Relaxed structures: In0.8125Ga0.1875As/InAs0.375P0.625 on GaSb(001)

Each layer is strained to the substrate's lattice, and an alloy is one quasirandom cell.

A superlattice of the two layers (As35Ga5In43P13), relaxed in r2SCAN:
96
Lattice="8.6394 0 0 0 8.6394 0 0 0 35.0322" pbc="T T T"
In 8.607 4.377 0.744
Ga 4.355 4.353 0.774
In 4.353 8.616 0.778
In 8.6 8.581 0.793
As 2.255 4.33 2.103
As 6.389 4.425 2.222
As 2.171 8.633 2.233
As 6.459 8.53 2.352
In 2.197 2.202 3.664
In 6.448 2.195 3.683
In 2.198 6.44 3.681
Ga 6.439 6.439 3.701
As 8.544 6.462 5.043
As 0.007 2.165 5.121
As 4.318 2.257 5.228
As 4.411 6.379 5.161
Ga 4.338 4.33 6.59
In 8.624 4.334 6.59
In 4.336 8.622 6.602
In 8.621 8.615 6.596
As 2.263 4.331 7.973
As 6.378 4.317 8.002
As 6.468 0.002 8.126
As 2.169 8.633 8.095
In 2.204 2.204 9.562
In 6.44 2.203 9.574
In 2.203 6.44 9.553
In 6.437 6.436 9.565
As 8.635 2.179 11.027
As 0.004 6.459 10.997
As 4.315 6.378 11.128
As 4.329 2.263 11.157
Ga 4.328 4.339 12.547
In 8.623 4.335 12.535
In 4.331 8.623 12.541
In 8.62 8.622 12.503
As 2.256 4.319 13.921
As 2.148 0.005 13.997
As 6.379 4.412 13.978
As 6.483 8.542 14.055
In 6.45 2.177 15.432
Ga 6.456 6.458 15.418
In 2.188 2.183 15.469
In 2.172 6.461 15.456
As 8.516 6.455 16.821
As 8.621 2.178 16.913
As 4.434 6.48 16.861
As 4.338 2.158 16.986
In 8.568 4.34 18.402
In 4.39 4.358 18.436
In 4.389 8.6 18.429
In 8.568 8.615 18.364
As 2.148 4.351 19.844
As 2.14 8.607 19.828
P 6.492 4.332 19.907
P 6.5 8.626 19.89
In 2.154 2.156 21.31
In 6.488 2.156 21.289
In 6.526 6.483 21.332
In 2.113 6.483 21.383
As 4.325 2.157 22.803
As 8.636 2.159 22.815
As 4.33 6.482 22.812
P 8.627 6.481 22.814
In 4.321 -0.001 24.316
In 4.321 4.321 24.314
In 8.638 4.368 24.27
In 8.638 8.592 24.272
P 2.145 4.334 25.707
P 6.495 4.333 25.698
P 2.146 8.626 25.705
P 6.494 8.627 25.696
In 2.11 2.158 27.097
In 6.528 2.158 27.076
In 2.156 6.482 27.142
In 6.486 6.482 27.12
As 4.331 2.159 28.535
P 8.627 2.152 28.545
P 4.332 6.482 28.532
P 8.629 6.489 28.547
In 8.6 4.32 29.938
In 8.6 0.001 29.974
In 4.364 4.369 29.984
In 4.364 8.593 29.991
As 2.146 4.326 31.419
P 6.498 4.333 31.407
P 6.481 8.628 31.441
As 2.164 8.635 31.454
In 6.464 2.177 32.821
In 2.182 2.177 32.937
In 2.121 6.465 32.945
In 6.517 6.465 32.858
P 8.614 6.491 34.335
As 8.6 2.148 34.361
As 4.367 2.262 34.433
As 4.343 6.383 34.377
